Relaxed structures: R-3m B13C2(01-12) on Fm-3m Cu(110)

3 cells of B13C2(01-12) on 10 of Cu(110), with [2-201] along [1-1-4]; the film is strained by +4.9% and −2.1% in the plane and −1.5% along its normal. The learned potential PET-MAD placed the film on the substrate, for up to three pairs of terminations. DFT then relaxed up to 6 Å on each side of the interface, with the rest of the substrate held and the rest of the film rigid, and the same atoms of each slab alone.

The strained slab of R-3m B13C2(01-12) alone (117 B and 18 C atoms), relaxed in r2SCAN+rVV10:
135
Lattice="2.5239 7.1388 0 -10.0957 7.1388 0 0 0 24" pbc="T T F"
C -5.285 3.751 6.605
C -0.235 6.13 6.607
C -7.808 8.51 6.606
B -3.792 9.918 7.15
B -3.902 3.955 7.155
B -5.96 4.845 7.219
B -1.268 5.16 7.151
B 1.149 6.333 7.157
B -0.911 7.224 7.22
B -8.84 7.539 7.15
B -6.425 8.713 7.157
B -8.483 9.604 7.22
B -0.454 0.606 7.592
B -2.979 5.365 7.59
B -5.502 10.124 7.59
B -3.786 6.806 7.846
B -6.311 11.563 7.846
B -1.262 2.043 7.851
B -0.546 3.736 7.992
B -8.117 6.115 7.991
B -3.07 8.495 7.99
B -8.197 11.978 8.049
B -3.154 2.46 8.053
C 1.04 3.533 8.119
C -6.531 5.912 8.12
B -5.675 7.219 8.052
C -1.483 8.291 8.12
B -3.324 4.05 8.796
B -1.745 4.824 8.78
B 1.726 6.43 8.798
B -9.315 7.203 8.779
B -5.847 8.809 8.797
B -4.268 9.583 8.779
B -1.818 3.073 9.031
B -4.34 7.833 9.032
B -6.864 12.592 9.033
B -6.102 5.236 9.708
B -1.054 7.616 9.708
B -8.626 9.996 9.707
B -4.592 4.231 9.987
B -1.125 5.842 9.998
B 0.457 6.61 9.987
B -8.697 8.222 9.998
B -7.116 8.989 9.987
B -3.649 10.601 9.998
C -1.352 2.309 10.376
C -3.876 7.069 10.376
C -6.4 11.827 10.377
B 0.201 2.21 10.755
B -4.816 5.84 10.768
B -2.324 6.97 10.755
B 0.232 8.22 10.767
B -7.34 10.599 10.767
B -4.847 11.729 10.755
B -1.963 3.333 11.22
B 0.121 5.313 11.217
B -7.451 7.692 11.217
B -4.487 8.092 11.22
B -2.403 10.072 11.217
B -7.011 12.851 11.22
B 1.004 3.735 11.284
B -6.568 6.115 11.284
B -1.52 8.495 11.284
B -4.107 4.473 11.691
B -1.645 5.584 11.681
B 0.941 6.853 11.691
B -9.217 7.964 11.681
B -6.631 9.232 11.691
B -4.169 10.344 11.681
C -2.554 4.335 12.084
C -5.078 9.095 12.084
C -7.602 13.854 12.084
B 0.676 2.427 12.482
B -5.293 5.567 12.463
B -1.848 7.187 12.482
B -0.245 7.947 12.463
B -7.817 10.326 12.463
B -4.372 11.946 12.482
B -0.322 6.172 12.722
B -7.894 8.552 12.722
B -2.846 10.931 12.722
B -2.14 3.639 13.464
B -4.664 8.398 13.464
B -7.188 13.157 13.464
B -2.221 1.852 13.692
B -0.59 2.631 13.66
B -4.745 6.611 13.692
B -3.114 7.391 13.66
B -7.269 11.37 13.692
B -5.638 12.15 13.66
C 0.071 5.511 14.15
C -7.5 7.891 14.15
C -2.453 10.271 14.15
B -3.411 2.985 14.448
B -0.818 4.227 14.436
B 1.636 5.364 14.448
B -8.39 6.607 14.436
B -5.935 7.744 14.448
B -3.342 8.986 14.436
B -0.934 1.31 14.918
B -3.458 6.07 14.918
B -5.982 10.829 14.918
B -2.572 4.523 14.961
B -5.096 9.282 14.961
B -7.62 14.041 14.961
B -0.123 2.872 15.361
B -0.433 6.212 15.387
B -5.237 6.358 15.365
B -2.647 7.631 15.361
B -8.005 8.591 15.387
B -0.19 8.738 15.365
B -2.957 10.971 15.387
B -7.761 11.117 15.365
B -5.171 12.391 15.361
C -6.183 5.197 15.846
C -1.135 7.577 15.846
C -8.707 9.956 15.846
B -1.44 2.302 16.244
B -2.874 3.226 16.178
B -1.304 3.997 16.19
B -8.876 6.377 16.19
B -3.964 7.061 16.244
B -5.398 7.986 16.178
B -3.828 8.757 16.19
B -6.488 11.82 16.244
B -7.922 12.745 16.178
B -4.262 3.133 16.998
B -6.054 4.313 17
B 0.786 5.513 16.998
B -1.006 6.693 17
B -6.786 7.892 16.998
B -8.578 9.072 17
B -0.695 5.192 17.222
B -8.266 7.571 17.222
B -3.219 9.951 17.222
